Relaxed point defects in ZnWO4 (P2/c)

Each is one defect in a periodic cell, named by the atoms that it adds and removes. Nearby atoms may have rearranged, and its site needn't be the most stable one. Unless it was free, the lattice is the bulk crystal's, which may come from another functional.

W in place of one O atom (O63W17Zn16, charge -1, atomic moments summing to 1 μB), loosely relaxed in r2SCAN:
96
Lattice="9.3495 -5.7251 0.0041 -9.3495 -5.7251 -0.0041 0.1003 -5.7251 -9.8241" pbc="T T T"
O 1.161 -12.422 -9.484
O 1.429 -9.267 -9.498
O -3.247 -9.129 -9.506
O -3.296 -14.861 -9.421
O -3.515 -12.095 -9.307
O 6.004 -12.081 -9.35
O 1.224 -6.518 -9.327
W 2.444 -13.665 -8.71
Zn 4.638 -10.581 -8.556
Zn 0.077 -10.477 -8.562
Zn -4.556 -10.445 -8.592
W 2.444 -7.611 -8.569
W -2.206 -7.5 -8.59
W -2.395 -13.264 -8.528
Zn -9.079 -10.618 -8.429
O 3.565 -12.184 -7.955
O -5.77 -12.212 -7.791
O -1.096 -12.181 -7.849
O -1.011 -6.406 -7.81
O -1.247 -14.865 -7.683
O -5.9 -9.318 -7.663
O -1.234 -9.182 -7.698
O 3.419 -9.21 -7.664
O -3.269 -7.964 -7.076
O 1.356 -8.047 -7.058
O 6.006 -7.933 -6.968
O 1.463 -13.816 -6.942
O -3.456 -10.751 -6.895
O 1.193 -10.787 -6.906
O 5.892 -10.712 -6.896
O 1.258 -5.125 -6.74
Zn -4.757 -6.791 -6.297
Zn 0.133 -12.528 -6.208
W -2.271 -9.629 -6.161
W 2.359 -9.658 -6.132
W -6.965 -9.614 -6.057
W 7.081 -9.623 -6.147
Zn 0.134 -6.799 -6.071
Zn 4.649 -6.703 -6.053
O 3.574 -10.758 -5.414
O -1.087 -10.722 -5.389
O -1.077 -5.011 -5.409
O -5.717 -10.737 -5.343
O -1.277 -7.959 -5.266
O -1.245 -13.684 -5.23
O -5.903 -8.018 -5.165
O 3.34 -7.972 -5.237
O -3.309 -9.183 -4.624
O 1.328 -9.231 -4.595
O 6.074 -9.183 -4.582
O 1.207 -12.21 -4.482
O -3.543 -6.449 -4.509
O 1.385 -3.486 -4.513
O 1.147 -6.52 -4.354
O 5.872 -6.421 -4.411
W -2.32 -7.527 -3.762
Zn -4.644 -10.424 -3.685
Zn 4.732 -10.444 -3.74
W -6.943 -7.515 -3.656
W 7.092 -7.521 -3.694
Zn 0.016 -4.68 -3.737
Zn 0.016 -10.417 -3.63
W 2.383 -7.637 -3.615
O -1.191 -6.346 -2.996
O -1.105 -12.113 -2.911
O 3.416 -9.189 -2.901
O 3.543 -6.461 -2.92
O -5.728 -6.411 -2.941
O -5.932 -9.177 -2.753
O -1.327 -9.108 -2.83
O -1.276 -3.426 -2.773
O -3.394 -7.963 -2.182
O 1.3 -10.87 -2.113
O 6.038 -7.955 -2.142
O 1.383 -2.25 -2.114
O 1.275 -7.981 -2.019
O 5.809 -5.058 -1.951
O -3.508 -4.977 -1.966
O 1.156 -4.969 -2.036
W -2.483 -9.509 -1.295
Zn -0.133 -6.298 -1.339
Zn 0.103 -0.928 -1.256
W 2.448 -9.683 -1.227
Zn -4.702 -6.698 -1.201
Zn 4.702 -6.74 -1.209
W 2.369 -3.901 -1.224
W -2.369 -3.808 -1.239
O -0.875 -10.256 -0.487
O 3.538 -5.053 -0.528
O 3.553 -8.101 -0.404
O -1.484 -7.764 -0.388
O -1.152 -4.885 -0.428
O -5.845 -5.153 -0.348
O 3.37 -2.305 -0.295
O -1.293 -2.161 -0.33
W 0.409 -8.631 -0.239

W in place of one O atom (O63W17Zn16, charge -3, atomic moments summing to 0.9 μB), loosely relaxed in r2SCAN:
96
Lattice="9.3495 -5.7251 0.0041 -9.3495 -5.7251 -0.0041 0.1003 -5.7251 -9.8241" pbc="T T T"
O 1.113 -12.412 -9.488
O 1.428 -9.265 -9.493
O 6.136 -9.21 -9.456
O -3.247 -9.134 -9.502
O 6.001 -12.099 -9.374
O -3.449 -12.191 -9.311
O 1.219 -6.503 -9.302
W 2.403 -13.7 -8.712
Zn -4.5 -10.578 -8.608
Zn 4.624 -10.615 -8.552
Zn 0.124 -10.542 -8.592
W 2.433 -7.607 -8.558
W -2.195 -7.493 -8.596
W -2.145 -13.364 -8.543
Zn -9.031 -10.499 -8.384
O 3.555 -12.197 -7.939
O -5.763 -12.228 -7.777
O -1 -12.161 -7.821
O -1.012 -6.376 -7.835
O -5.887 -9.346 -7.67
O -1.211 -9.19 -7.725
O 3.416 -9.215 -7.658
O -1.264 -14.922 -7.505
O -3.256 -7.975 -7.098
O 1.346 -8.037 -7.048
O 6.086 -8.002 -6.958
O 1.481 -13.819 -6.908
O -3.426 -10.772 -6.897
O 1.202 -10.79 -6.893
O 5.818 -10.781 -6.891
O 1.276 -5.135 -6.706
Zn -4.762 -6.797 -6.307
Zn 0.144 -12.551 -6.165
W -2.241 -9.641 -6.187
W 2.353 -9.651 -6.121
W 6.963 -9.67 -6.083
W -6.917 -9.622 -6.06
Zn 4.746 -6.795 -6.107
Zn 0.115 -6.749 -6.073
O -5.683 -10.76 -5.36
O -1.069 -10.717 -5.377
O 3.547 -10.745 -5.367
O -1.116 -5.017 -5.363
O -1.282 -7.949 -5.313
O 3.347 -7.972 -5.234
O 8.116 -7.976 -5.155
O -5.879 -8.02 -5.146
O -3.317 -9.181 -4.68
O 1.307 -9.213 -4.609
O 1.22 -12.21 -4.463
O 6.006 -9.165 -4.516
O -3.574 -6.437 -4.538
O 1.42 -3.486 -4.502
O 1.146 -6.507 -4.351
O 5.878 -6.421 -4.416
W -2.342 -7.517 -3.81
Zn 0.009 -4.632 -3.763
Zn -4.634 -10.435 -3.715
Zn 4.67 -10.439 -3.673
W 7.099 -7.508 -3.671
Zn 0.04 -10.39 -3.589
W 2.387 -7.623 -3.615
W -6.93 -7.518 -3.639
O -1.224 -6.326 -3.061
O -1.112 -12.085 -2.895
O 3.361 -9.171 -2.86
O -1.364 -9.101 -2.904
O -5.725 -6.42 -2.899
O 3.54 -6.429 -2.921
O -1.277 -3.409 -2.761
O -5.925 -9.181 -2.747
O -3.455 -7.976 -2.273
O 1.263 -10.854 -2.066
O 1.216 -8.009 -2.073
O 6.04 -7.942 -2.114
O 1.38 -2.249 -2.107
O -3.51 -4.971 -1.966
O 5.796 -5.036 -1.993
O 1.158 -4.948 -2.048
Zn -0.119 -6.306 -1.432
W -2.507 -9.469 -1.341
Zn 4.695 -6.724 -1.222
W 2.374 -3.888 -1.221
W -2.368 -3.81 -1.225
Zn 0.116 -0.887 -1.241
W 2.396 -9.619 -1.118
Zn -4.634 -6.692 -1.132
O -0.96 -10.232 -0.597
O -1.529 -7.631 -0.629
O 3.543 -5.042 -0.519
O -1.126 -4.878 -0.459
O 3.495 -8.029 -0.426
O -5.855 -5.133 -0.337
O 3.36 -2.304 -0.292
O -1.278 -2.155 -0.332
W 0.266 -8.58 -0.185

W in place of one Zn atom (O64W17Zn15, charge +4), loosely relaxed in r2SCAN:
96
Lattice="9.3495 -5.7251 0.0041 -9.3495 -5.7251 -0.0041 0.1003 -5.7251 -9.8241" pbc="T T T"
O -3.23 -14.9 -9.478
O 1.418 -9.163 -9.508
O -3.264 -9.147 -9.485
O 1.242 -15.081 -9.415
O 1.221 -12.174 -9.327
O 5.896 -12.163 -9.331
O -3.456 -12.096 -9.344
O 1.178 -6.358 -9.259
W 0.087 -16.244 -8.569
W -2.269 -13.204 -8.645
Zn -4.601 -10.401 -8.583
Zn 0.082 -10.377 -8.579
Zn 4.763 -10.388 -8.577
W -2.3 -7.584 -8.605
W 2.46 -7.583 -8.56
W 2.431 -13.202 -8.519
O -1.015 -6.356 -7.912
O -1.082 -15.076 -7.753
O -5.736 -12.161 -7.835
O -1.057 -12.178 -7.834
O 3.619 -12.098 -7.816
O -5.958 -9.179 -7.693
O -1.256 -9.162 -7.654
O 3.425 -9.143 -7.677
O 6.168 -8.042 -7.064
O 1.387 -13.672 -7.021
O -3.277 -7.952 -7.033
O 1.377 -7.964 -7.04
O 1.159 -4.931 -7.003
O -3.476 -10.749 -6.892
O 1.209 -10.72 -6.886
O 5.914 -10.723 -6.898
Zn 0.039 -12.453 -6.116
W -2.282 -9.66 -6.118
W -6.884 -9.55 -6.079
W 2.388 -9.627 -6.11
Zn 0.033 -6.837 -6.079
Zn 4.766 -6.771 -6.141
Zn -4.598 -6.729 -6.119
W 7.014 -9.619 -6.026
O -5.783 -10.761 -5.408
O -1.088 -10.762 -5.373
O 3.591 -10.751 -5.4
O -1.084 -5.029 -5.413
O -5.937 -8.022 -5.242
O -1.289 -8.004 -5.208
O 3.399 -7.97 -5.219
O 8.06 -8.004 -5.209
O -7.999 -9.202 -4.607
O -3.31 -9.219 -4.571
O 1.367 -9.187 -4.572
O 6.012 -9.256 -4.546
O 1.192 -12.172 -4.415
O 5.853 -6.462 -4.428
O -3.5 -6.447 -4.414
O 1.186 -6.395 -4.444
Zn -4.64 -10.466 -3.666
Zn 4.706 -10.522 -3.663
Zn 0.042 -10.43 -3.665
W -6.993 -7.559 -3.651
W -2.301 -7.558 -3.683
W 2.353 -7.523 -3.698
Zn 0.018 -4.711 -3.681
W 7.061 -7.524 -3.636
O -1.122 -12.122 -2.897
O 3.56 -6.46 -2.906
O -5.79 -6.448 -2.928
O -1.127 -6.444 -2.929
O 3.399 -9.252 -2.79
O -5.981 -9.219 -2.772
O -1.305 -3.466 -2.769
O -1.288 -9.201 -2.738
O -3.346 -8.022 -2.102
O 1.352 -8.002 -2.128
O 6.013 -7.973 -2.117
O 1.345 -2.274 -2.128
O 1.15 -5.036 -1.964
O 1.146 -10.752 -1.934
O -3.527 -5.027 -1.936
O 5.849 -5.036 -1.929
W -2.382 -9.567 -1.255
W 2.396 -9.621 -1.31
Zn 0.024 -1.101 -1.251
Zn 4.651 -6.769 -1.198
Zn -4.68 -6.74 -1.225
Zn 0.023 -6.728 -1.224
W -2.324 -3.905 -1.228
W 2.346 -3.937 -1.219
O -1.145 -4.998 -0.451
O -5.852 -4.998 -0.445
O 3.539 -5.024 -0.443
O -1.096 -10.662 -0.339
O 3.241 -8.041 -0.272
O -1.324 -7.946 -0.32
O -1.316 -2.244 -0.301
O 3.338 -2.227 -0.308

W in place of one Zn atom (O64W17Zn15, charge +3, atomic moments summing to 1 μB), loosely relaxed in r2SCAN:
96
Lattice="9.3495 -5.7251 0.0041 -9.3495 -5.7251 -0.0041 0.1003 -5.7251 -9.8241" pbc="T T T"
O -3.273 -14.89 -9.507
O -3.262 -9.151 -9.482
O 1.416 -9.174 -9.505
O 1.28 -15.054 -9.387
O 1.22 -12.175 -9.322
O 5.894 -12.167 -9.336
O -3.452 -12.121 -9.332
O 1.183 -6.394 -9.287
W 0.096 -16.246 -8.572
W -2.249 -13.232 -8.626
Zn -4.599 -10.409 -8.575
Zn 0.081 -10.387 -8.573
Zn 4.755 -10.391 -8.579
W -2.298 -7.58 -8.609
W 2.455 -7.577 -8.57
W 2.425 -13.217 -8.519
O -1.019 -6.348 -7.912
O -1.162 -14.999 -7.754
O -5.736 -12.165 -7.837
O -1.056 -12.167 -7.834
O 3.618 -12.104 -7.824
O -5.936 -9.167 -7.68
O -1.252 -9.158 -7.658
O 3.417 -9.149 -7.677
O 6.14 -8.027 -7.052
O 1.397 -13.667 -7.009
O -3.272 -7.951 -7.038
O 1.379 -7.972 -7.037
O 1.195 -4.933 -6.956
O -3.474 -10.745 -6.886
O 1.206 -10.726 -6.876
O 5.905 -10.736 -6.899
Zn 0.041 -12.46 -6.111
W -2.28 -9.654 -6.118
W -6.893 -9.577 -6.084
W 2.386 -9.626 -6.111
W 7.039 -9.626 -6.075
Zn 0.033 -6.834 -6.095
Zn 4.763 -6.771 -6.137
Zn -4.606 -6.736 -6.121
O -5.771 -10.763 -5.385
O -1.087 -10.759 -5.376
O 3.591 -10.743 -5.396
O -1.074 -5.031 -5.425
O -5.938 -8.008 -5.233
O -1.284 -8 -5.211
O 3.398 -7.975 -5.212
O 8.067 -7.997 -5.204
O -7.982 -9.193 -4.585
O -3.309 -9.21 -4.579
O 1.363 -9.188 -4.57
O 6.037 -9.244 -4.567
O 1.192 -12.157 -4.403
O 5.851 -6.455 -4.425
O -3.495 -6.444 -4.418
O 1.182 -6.405 -4.444
Zn -4.64 -10.451 -3.666
Zn 4.72 -10.504 -3.672
Zn 0.033 -10.427 -3.661
W -6.984 -7.551 -3.658
W -2.297 -7.552 -3.679
W 2.348 -7.527 -3.693
Zn 0.026 -4.701 -3.687
W 7.055 -7.532 -3.649
O -1.123 -12.133 -2.904
O 3.556 -6.461 -2.909
O -5.779 -6.445 -2.923
O -1.12 -6.437 -2.933
O 3.393 -9.253 -2.779
O -5.973 -9.212 -2.763
O -1.302 -3.469 -2.765
O -1.299 -9.198 -2.745
O -3.34 -8.01 -2.112
O 1.349 -8.001 -2.124
O 6.01 -7.981 -2.12
O 1.346 -2.274 -2.131
O 1.148 -5.034 -1.965
O 1.14 -10.743 -1.923
O -3.528 -5.025 -1.938
O 5.834 -5.037 -1.942
W 2.394 -9.623 -1.289
Zn 0.024 -1.098 -1.256
W -2.386 -9.586 -1.247
Zn -4.667 -6.752 -1.213
Zn 4.648 -6.772 -1.202
Zn 0.024 -6.735 -1.217
W -2.323 -3.906 -1.229
W 2.345 -3.933 -1.22
O -1.143 -5 -0.454
O 3.534 -5.031 -0.451
O -1.141 -10.68 -0.369
O -5.846 -5.007 -0.446
O -1.33 -7.951 -0.328
O 3.253 -8.037 -0.277
O -1.321 -2.246 -0.304
O 3.339 -2.239 -0.311

One interstitial Zn atom (O160W40Zn41, charge +2), relaxed in r2SCAN:
241
Lattice="-14.0743 0 4.9059 -4.5244 0 -14.7382 -9.2993 -11.4502 -4.9162" pbc="T T T"
Zn -13.834 -10.41 -18.431
O -15.169 -9.208 -17.538
O -12.531 -7.989 -16.885
O -17.387 -10.773 -16.737
O -12.714 -10.747 -16.724
W -16.204 -9.657 -15.989
W -11.525 -9.639 -15.97
Zn -13.842 -6.752 -15.984
O -14.998 -10.76 -15.249
O -24.357 -10.739 -15.217
O -19.669 -10.733 -15.218
O -10.333 -5.014 -15.221
O -19.88 -7.972 -15.05
O -15.166 -8.001 -15.071
O -10.518 -7.99 -15.055
O -21.903 -9.184 -14.417
O -17.216 -9.22 -14.442
O -12.554 -9.191 -14.426
O -7.872 -3.5 -14.415
O -17.403 -6.503 -14.31
O -12.736 -6.434 -14.267
Zn -23.233 -10.409 -13.501
Zn -18.562 -10.427 -13.51
Zn -13.889 -10.413 -13.534
W -20.953 -7.575 -13.503
W -16.172 -7.576 -13.529
W -11.545 -7.546 -13.514
Zn -13.85 -4.731 -13.524
Zn -9.231 -4.71 -13.499
W -11.543 -1.81 -13.503
W -6.892 -1.829 -13.522
O -15.025 -6.423 -12.78
O -10.358 -6.432 -12.761
O -10.346 -0.698 -12.764
O -5.686 -0.722 -12.8
O -19.723 -6.502 -12.72
O -24.569 -9.19 -12.608
O -19.909 -9.218 -12.587
O -15.219 -9.186 -12.614
O -10.543 -9.191 -12.597
O -10.545 -3.461 -12.589
O -15.183 -3.411 -12.605
O -21.96 -8 -11.962
O -17.243 -7.974 -11.981
O -12.581 -7.985 -11.971
O -7.909 -2.264 -11.981
O -12.576 -2.238 -11.958
O -22.128 -10.758 -11.783
O -17.453 -10.734 -11.807
O -12.765 -10.74 -11.818
O -22.122 -5.003 -11.817
O -17.427 -4.988 -11.831
O -12.771 -5.011 -11.8
O -8.093 -5.023 -11.804
W -16.28 -9.61 -11.061
W -11.58 -9.63 -11.06
Zn -23.282 -6.752 -11.053
Zn -13.901 -6.745 -11.058
W -6.897 -3.914 -11.062
Zn -9.244 -1.04 -11.057
Zn -4.582 -1.024 -11.076
W -20.922 -9.656 -11.041
Zn -18.595 -6.839 -11.02
Zn -9.24 -6.752 -11.05
W -20.907 -3.945 -11.029
W -16.279 -3.883 -11.021
W -11.576 -3.902 -11.046
Zn -13.846 -1.001 -10.979
O -19.739 -10.772 -10.292
O -24.412 -10.748 -10.311
O -15.079 -10.713 -10.322
O -19.743 -5.075 -10.304
O -15.066 -4.993 -10.325
O -10.392 -5.016 -10.296
O -19.944 -2.274 -10.196
O -5.899 -2.263 -10.16
O -19.933 -8.021 -10.132
O -15.249 -7.956 -10.147
O -10.571 -7.978 -10.147
O -10.572 -2.257 -10.132
O -15.256 -2.242 -10.145
O -21.958 -9.206 -9.494
O -17.295 -9.161 -9.518
O -12.613 -9.174 -9.527
O -17.303 -3.473 -9.512
O -12.614 -3.455 -9.506
O -7.929 -3.472 -9.515
O -22.15 -6.444 -9.354
O -17.476 -6.407 -9.362
O -8.116 -6.429 -9.351
O -8.131 -0.715 -9.361
O -3.447 -0.694 -9.363
O -12.796 -6.42 -9.344
O -17.464 -0.702 -9.337
O -12.776 -0.687 -9.307
Zn -23.289 -10.416 -8.605
Zn -18.614 -10.406 -8.613
Zn -13.98 -10.345 -8.618
W -20.974 -7.556 -8.59
W -16.271 -7.506 -8.607
W -11.598 -7.533 -8.607
Zn -18.629 -4.731 -8.576
Zn -13.928 -4.689 -8.599
Zn -9.264 -4.7 -8.594
W -16.264 -1.802 -8.581
W -11.588 -1.824 -8.577
W -6.939 -1.824 -8.619
O -19.767 -6.45 -7.853
O -15.089 -6.389 -7.861
O -5.749 -0.689 -7.889
O -10.41 -6.43 -7.846
O -15.083 -0.692 -7.841
O -10.397 -0.716 -7.831
O -19.943 -9.205 -7.675
O -10.604 -9.194 -7.704
O -15.271 -9.144 -7.693
O -19.943 -3.475 -7.706
O -15.278 -3.46 -7.703
O -10.599 -3.472 -7.681
O -5.913 -3.454 -7.691
O -12.636 -7.993 -7.065
O -7.952 -7.976 -7.053
O -17.301 -7.946 -7.056
O -17.306 -2.252 -7.052
O -7.953 -2.256 -7.062
O -21.987 -7.995 -7.048
O -12.629 -2.264 -7.037
O -22.162 -10.751 -6.869
O -12.823 -10.755 -6.926
O -17.491 -10.695 -6.895
O -17.494 -5.011 -6.89
O -12.819 -5.027 -6.884
O -8.134 -5.016 -6.898
W -11.644 -9.638 -6.164
Zn -13.952 -6.751 -6.154
W -6.95 -3.901 -6.15
Zn -4.678 -1.004 -6.22
W -20.955 -9.638 -6.13
W -16.299 -9.58 -6.147
Zn -9.285 -6.752 -6.143
Zn -18.648 -6.743 -6.139
W -16.299 -3.901 -6.148
W -11.632 -3.915 -6.134
Zn -13.948 -1.021 -6.13
Zn -9.281 -1.04 -6.134
O -19.774 -10.753 -5.369
O -10.436 -10.752 -5.427
O -24.453 -10.739 -5.389
O -15.107 -10.697 -5.4
O -19.781 -5.025 -5.407
O -15.108 -5.012 -5.404
O -10.434 -5.023 -5.391
O -5.752 -5.01 -5.399
O -19.964 -7.991 -5.23
O -10.614 -7.996 -5.245
O -15.298 -7.948 -5.237
O -15.295 -2.252 -5.246
O -10.618 -2.265 -5.217
O -5.948 -2.238 -5.239
O -21.995 -9.193 -4.592
O -12.658 -9.207 -4.62
O -7.981 -9.189 -4.606
O -17.327 -9.144 -4.6
O -17.323 -3.46 -4.593
O -12.658 -3.476 -4.586
O -7.979 -3.46 -4.608
O -3.612 -0.615 -4.476
O -12.836 -6.453 -4.44
O -17.51 -6.389 -4.432
O -8.166 -6.431 -4.438
O -12.841 -0.722 -4.402
O -8.179 -0.696 -4.432
Zn -23.339 -10.39 -3.698
Zn -13.986 -10.412 -3.681
Zn -18.615 -10.347 -3.676
W -11.628 -7.558 -3.703
W -21 -7.532 -3.687
W -16.33 -7.507 -3.686
W -6.977 -7.546 -3.688
Zn -18.673 -4.685 -3.693
Zn -13.973 -4.734 -3.716
Zn -9.292 -4.708 -3.699
Zn -4.674 -4.725 -3.68
W -16.34 -1.803 -3.717
W -11.635 -1.827 -3.678
W -6.981 -1.809 -3.694
W -2.583 -1.812 -3.699
O -15.138 -0.702 -2.962
O -19.803 -6.418 -2.949
O -15.125 -6.407 -2.931
O -10.452 -6.445 -2.941
O -5.787 -6.432 -2.936
O -10.455 -0.717 -2.919
O -5.818 -0.678 -2.934
O -19.984 -9.173 -2.77
O -15.302 -9.162 -2.774
O -15.296 -3.474 -2.785
O -10.652 -3.499 -2.786
O -5.974 -3.456 -2.781
O -12.669 -8.021 -2.16
O -17.345 -2.243 -2.151
O -17.35 -7.956 -2.146
O -12.656 -2.275 -2.099
O -8.005 -2.255 -2.145
O -3.431 -2.249 -2.14
O -22.219 -10.737 -2.005
O -17.516 -10.713 -1.97
O -12.856 -5.076 -1.992
O -17.533 -4.993 -1.97
O -8.189 -5.013 -1.979
Zn -14.005 -6.835 -1.273
W -16.318 -3.883 -1.275
W -11.69 -3.947 -1.267
Zn -9.253 -0.955 -1.266
Zn -13.997 -0.945 -1.301
W -21.019 -9.63 -1.238
W -16.316 -9.61 -1.231
Zn -18.699 -6.744 -1.238
W -6.999 -3.899 -1.23
Zn -4.747 -0.954 -1.196
O -15.17 -4.987 -0.466
O -10.476 -5.006 -0.481
O -20.017 -7.984 -0.325
O -10.565 -2.253 -0.324
O -5.993 -2.257 -0.313
O -15.368 -2.217 -0.311
O -12.685 -3.542 0.318
O -8.024 -3.459 0.321
O -17.413 -3.409 0.309
O -17.574 -6.421 0.485
O -12.811 -0.827 0.516
O -8.18 -0.679 0.472
O -3.549 -0.718 0.457
Zn -14.038 -5.052 1.222
Zn -14.033 -2.393 1.218
W -11.412 -1.811 1.235
O -15.256 -0.826 1.921
O -10.385 -0.614 2.012
O -15.386 -3.539 2.123
O -12.703 -2.216 2.751
Zn -14.081 -0.946 3.737

One Zn vacancy (O160W40Zn39, charge -2), relaxed in r2SCAN:
239
Lattice="-14.0743 0 4.9059 -4.5244 0 -14.7382 -9.2993 -11.4502 -4.9162" pbc="T T T"
O -15.21 -9.139 -17.481
O -12.506 -7.986 -16.869
O -17.39 -10.745 -16.71
O -12.644 -10.832 -16.617
W -11.536 -9.652 -15.988
W -16.163 -9.627 -16.003
Zn -13.852 -6.769 -15.982
O -24.356 -10.745 -15.237
O -19.682 -10.746 -15.223
O -14.997 -10.734 -15.197
O -10.336 -5.013 -15.22
O -19.869 -7.989 -15.064
O -15.188 -7.973 -15.056
O -10.494 -7.962 -15.037
O -21.9 -9.2 -14.425
O -17.217 -9.171 -14.418
O -12.541 -9.185 -14.419
O -7.898 -3.501 -14.432
O -17.418 -6.414 -14.254
O -12.737 -6.425 -14.265
Zn -23.261 -10.429 -13.527
Zn -18.529 -10.407 -13.534
Zn -13.875 -10.412 -13.521
W -20.897 -7.55 -13.52
W -16.239 -7.552 -13.525
W -11.539 -7.541 -13.526
Zn -13.892 -4.708 -13.515
Zn -9.217 -4.713 -13.502
W -11.555 -1.814 -13.511
W -6.882 -1.828 -13.517
O -19.704 -6.442 -12.767
O -15.034 -6.447 -12.769
O -10.36 -6.425 -12.75
O -10.365 -0.708 -12.757
O -5.735 -0.778 -12.722
O -24.567 -9.198 -12.628
O -19.879 -9.196 -12.609
O -15.21 -9.192 -12.589
O -10.535 -9.187 -12.594
O -15.22 -3.471 -12.609
O -10.548 -3.466 -12.605
O -21.924 -7.99 -11.975
O -17.254 -7.986 -11.962
O -12.576 -7.985 -11.972
O -12.584 -2.253 -11.965
O -7.93 -2.298 -11.966
O -22.1 -10.745 -11.824
O -17.432 -10.746 -11.806
O -12.763 -10.743 -11.807
O -22.117 -5.029 -11.819
O -17.438 -5.014 -11.804
O -12.764 -5.011 -11.809
O -8.097 -5.043 -11.793
W -20.914 -9.637 -11.069
W -16.242 -9.632 -11.056
W -11.573 -9.625 -11.057
Zn -23.268 -6.756 -11.077
Zn -18.579 -6.752 -11.059
Zn -13.908 -6.762 -11.069
W -20.928 -3.917 -11.058
W -16.237 -3.909 -11.05
W -11.573 -3.902 -11.057
W -6.911 -3.91 -11.063
Zn -13.934 -1.021 -11.054
Zn -9.213 -1.025 -11.061
Zn -4.552 -0.961 -11.115
Zn -9.242 -6.765 -11.047
O -19.725 -10.75 -10.315
O -24.366 -10.721 -10.309
O -15.054 -10.742 -10.295
O -19.733 -5.032 -10.317
O -15.051 -5.041 -10.321
O -10.384 -5.012 -10.306
O -19.91 -7.986 -10.155
O -19.928 -2.281 -10.154
O -5.889 -2.252 -10.153
O -15.243 -7.986 -10.139
O -10.573 -7.986 -10.142
O -15.218 -2.296 -10.148
O -10.563 -2.254 -10.15
O -21.94 -9.197 -9.522
O -17.281 -9.194 -9.511
O -12.612 -9.186 -9.52
O -17.263 -3.499 -9.503
O -12.599 -3.466 -9.509
O -7.929 -3.472 -9.505
O -22.138 -6.44 -9.362
O -12.789 -6.424 -9.365
O -17.412 -0.776 -9.39
O -12.782 -0.708 -9.357
O -17.466 -6.436 -9.349
O -8.116 -6.45 -9.346
O -8.108 -0.706 -9.345
O -3.448 -0.725 -9.33
Zn -23.294 -10.418 -8.617
Zn -18.611 -10.423 -8.606
Zn -13.927 -10.413 -8.591
W -20.948 -7.55 -8.612
W -16.275 -7.548 -8.596
W -11.611 -7.541 -8.588
Zn -18.611 -4.705 -8.605
Zn -13.93 -4.711 -8.613
Zn -9.255 -4.715 -8.599
W -16.265 -1.827 -8.596
W -11.593 -1.815 -8.603
W -6.907 -1.819 -8.612
O -19.758 -6.438 -7.86
O -15.058 -0.713 -7.856
O -10.399 -0.705 -7.857
O -15.086 -6.437 -7.847
O -10.411 -6.427 -7.849
O -5.729 -0.711 -7.84
O -19.942 -9.196 -7.698
O -15.283 -9.194 -7.687
O -10.607 -9.186 -7.695
O -19.959 -3.501 -7.704
O -15.25 -3.5 -7.682
O -10.585 -3.467 -7.693
O -5.915 -3.465 -7.69
O -21.981 -7.989 -7.07
O -17.313 -7.983 -7.054
O -12.656 -7.961 -7.077
O -7.959 -7.975 -7.059
O -17.294 -2.28 -7.053
O -12.619 -2.251 -7.053
O -7.949 -2.259 -7.057
O -22.168 -10.745 -6.912
O -17.497 -10.747 -6.894
O -12.856 -10.72 -6.899
O -17.49 -5.03 -6.891
O -12.811 -5.014 -6.895
O -8.139 -5.021 -6.89
W -20.981 -9.634 -6.153
W -16.295 -3.916 -6.15
Zn -9.278 -1.028 -6.151
W -11.611 -9.652 -6.125
W -16.308 -9.635 -6.14
Zn -13.955 -6.751 -6.133
Zn -9.295 -6.773 -6.133
Zn -18.644 -6.747 -6.149
W -11.619 -3.904 -6.149
W -6.955 -3.9 -6.147
Zn -13.975 -1.014 -6.146
Zn -4.606 -1.024 -6.141
O -10.505 -10.833 -5.495
O -24.46 -10.744 -5.4
O -19.79 -10.747 -5.403
O -15.123 -10.742 -5.384
O -19.784 -5.013 -5.402
O -15.106 -5.028 -5.39
O -10.431 -5.017 -5.398
O -5.757 -5.005 -5.398
O -19.969 -7.986 -5.247
O -15.299 -7.987 -5.234
O -10.643 -7.986 -5.245
O -15.29 -2.267 -5.234
O -10.61 -2.259 -5.235
O -5.945 -2.253 -5.228
O -22.012 -9.195 -4.619
O -17.343 -9.194 -4.6
O -12.655 -9.197 -4.58
O -7.938 -9.139 -4.633
O -17.323 -3.48 -4.596
O -12.649 -3.468 -4.601
O -7.983 -3.467 -4.598
O -17.519 -6.439 -4.441
O -12.848 -6.438 -4.426
O -8.166 -6.43 -4.434
O -12.832 -0.712 -4.445
O -8.167 -0.707 -4.436
O -3.491 -0.716 -4.434
Zn -23.348 -10.416 -3.686
Zn -18.693 -10.406 -3.678
Zn -13.962 -10.426 -3.681
W -20.983 -7.553 -3.685
W -11.651 -7.563 -3.672
W -6.973 -7.564 -3.704
W -16.326 -7.548 -3.688
Zn -18.663 -4.698 -3.698
Zn -13.978 -4.713 -3.693
Zn -9.31 -4.716 -3.687
Zn -4.646 -4.712 -3.684
W -16.326 -1.828 -3.693
W -11.646 -1.821 -3.691
W -6.976 -1.819 -3.684
O -19.805 -6.414 -2.955
O -5.776 -6.438 -2.95
O -15.145 -6.431 -2.938
O -10.458 -6.43 -2.942
O -15.133 -0.716 -2.941
O -10.456 -0.708 -2.94
O -5.79 -0.71 -2.929
O -20.005 -9.171 -2.791
O -15.323 -9.198 -2.784
O -15.314 -3.479 -2.776
O -10.64 -3.468 -2.777
O -5.974 -3.467 -2.775
O -17.355 -7.988 -2.145
O -12.72 -7.958 -2.133
O -17.354 -2.27 -2.142
O -12.679 -2.255 -2.147
O -8.013 -2.257 -2.141
O -3.334 -2.266 -2.14
O -22.225 -10.735 -2.011
O -17.541 -10.745 -1.988
O -17.54 -5.026 -1.987
O -12.867 -5.006 -1.978
O -8.191 -5.016 -1.977
W -21.059 -9.627 -1.205
W -16.349 -9.638 -1.236
Zn -14.015 -6.751 -1.225
Zn -18.684 -6.748 -1.244
W -16.349 -3.914 -1.234
W -11.669 -3.901 -1.228
W -7.003 -3.902 -1.227
Zn -14.02 -1.029 -1.234
Zn -9.346 -1.026 -1.224
Zn -4.646 -1.012 -1.227
O -15.158 -5.027 -0.482
O -10.484 -5.02 -0.485
O -19.978 -7.958 -0.337
O -15.345 -2.27 -0.327
O -10.676 -2.259 -0.319
O -6.003 -2.25 -0.322
O -17.384 -3.479 0.308
O -12.709 -3.467 0.316
O -8.037 -3.465 0.316
O -17.553 -6.432 0.469
O -12.897 -0.713 0.464
O -8.224 -0.704 0.48
O -3.565 -0.712 0.483
Zn -14.035 -4.702 1.231
W -16.374 -1.828 1.225
W -11.717 -1.82 1.236
O -15.176 -0.726 1.956
O -10.516 -0.706 1.968
O -15.376 -3.481 2.127
O -12.735 -2.251 2.778
Zn -14.071 -0.961 3.742
